Relaxed structures: CaPtGa2

The outermost plane of Ca on both faces of a (010) film of CaPtGa2 was replaced by Sr, Ba or Eu. The film has 16 atoms in its cell. They relaxed, at the in-plane lattice that an earlier step gave it.

A (010) film of CaPtGa2, about 10 Å thick, relaxed in PBEsol (our DFT code):
16
Lattice="6.9238 0 0 0 4.2605 0 0 0 21.6001" pbc="T T F"
Ca 1.731 0 6.574
Ga 3.883 2.13 7.274
Ga 6.503 2.13 7.274
Pt 5.193 0 7.81
Pt 1.731 2.13 8.658
Ga 0.356 0 9.401
Ga 3.106 0 9.401
Ca 5.193 2.13 10.112
Ca 1.731 2.13 11.488
Ga 3.818 0 12.199
Ga 6.568 0 12.199
Pt 5.193 2.13 12.943
Pt 1.731 0 13.79
Ga 0.421 2.13 14.326
Ga 3.041 2.13 14.326
Ca 5.193 0 15.026

A (010) film of CaPtGa2, about 10 Å thick, relaxed in optB88-vdW (CP2K):
16
Lattice="6.9238 0 0 0 4.2605 0 0 0 21.6001" pbc="T T F"
Ca 1.731 0 6.473
Ga 3.847 2.13 7.078
Ga 6.539 2.13 7.078
Pt 5.193 0 7.739
Pt 1.731 2.13 8.682
Ga 0.347 0 9.383
Ga 3.115 0 9.383
Ca 5.193 2.13 10.041
Ca 1.731 2.13 11.559
Ga 3.809 0 12.217
Ga 6.577 0 12.217
Pt 5.193 2.13 12.918
Pt 1.731 0 13.862
Ga 0.385 2.13 14.522
Ga 3.077 2.13 14.522
Ca 5.193 0 15.127

A (010) film of CaPtGa2, about 10 Å thick, with Sr for the outermost Ca, relaxed in PBEsol (our DFT code):
16
Lattice="6.9238 0 0 0 4.2605 0 0 0 21.4535" pbc="T T F"
Sr 1.731 0 6.236
Ga 3.877 2.13 7.202
Ga 6.509 2.13 7.202
Pt 5.193 0 7.746
Pt 1.731 2.13 8.618
Ga 0.363 0 9.302
Ga 3.099 0 9.302
Ca 5.193 2.13 10.029
Ca 1.731 2.13 11.424
Ga 3.825 0 12.152
Ga 6.561 0 12.152
Pt 5.193 2.13 12.835
Pt 1.731 0 13.707
Ga 0.415 2.13 14.252
Ga 3.047 2.13 14.252
Sr 5.193 0 15.217

A (010) film of CaPtGa2, about 10 Å thick, with Ba for the outermost Ca, relaxed in PBEsol (our DFT code):
16
Lattice="6.9238 0 0 0 4.2605 0 0 0 21.4535" pbc="T T F"
Ba 1.731 0 5.97
Ga 3.871 2.13 7.214
Ga 6.514 2.13 7.214
Pt 5.193 0 7.756
Pt 1.731 2.13 8.613
Ga 0.373 0 9.276
Ga 3.089 0 9.276
Ca 5.193 2.13 10.034
Ca 1.731 2.13 11.42
Ga 3.835 0 12.177
Ga 6.551 0 12.177
Pt 5.193 2.13 12.84
Pt 1.731 0 13.698
Ga 0.409 2.13 14.239
Ga 3.053 2.13 14.239
Ba 5.193 0 15.483

A (010) film of CaPtGa2, about 10 Å thick, with Ba for the outermost Ca, relaxed in optB88-vdW (CP2K):
16
Lattice="6.9238 0 0 0 4.2605 0 0 0 21.4535" pbc="T T F"
Ba 1.731 0 5.76
Ga 3.841 2.13 7.044
Ga 6.544 2.13 7.044
Pt 5.193 0 7.673
Pt 1.731 2.13 8.602
Ga 0.366 0 9.253
Ga 3.096 0 9.253
Ca 5.193 2.13 9.977
Ca 1.731 2.13 11.476
Ga 3.828 0 12.2
Ga 6.558 0 12.2
Pt 5.193 2.13 12.851
Pt 1.731 0 13.781
Ga 0.38 2.13 14.409
Ga 3.082 2.13 14.409
Ba 5.193 0 15.694

A (010) film of CaPtGa2, about 10 Å thick, with Eu for the outermost Ca, spin-polarized, relaxed in PBEsol (our DFT code):
16
Lattice="6.9238 0 0 0 4.2605 0 0 0 21.4535" pbc="T T F"
Eu 1.731 0 6.416
Ga 3.874 2.13 7.173
Ga 6.511 2.13 7.173
Pt 5.193 0 7.75
Pt 1.731 2.13 8.624
Ga 0.359 0 9.333
Ga 3.103 0 9.333
Ca 5.193 2.13 10.015
Ca 1.731 2.13 11.439
Ga 3.821 0 12.12
Ga 6.565 0 12.12
Pt 5.193 2.13 12.829
Pt 1.731 0 13.703
Ga 0.413 2.13 14.281
Ga 3.049 2.13 14.281
Eu 5.193 0 15.037
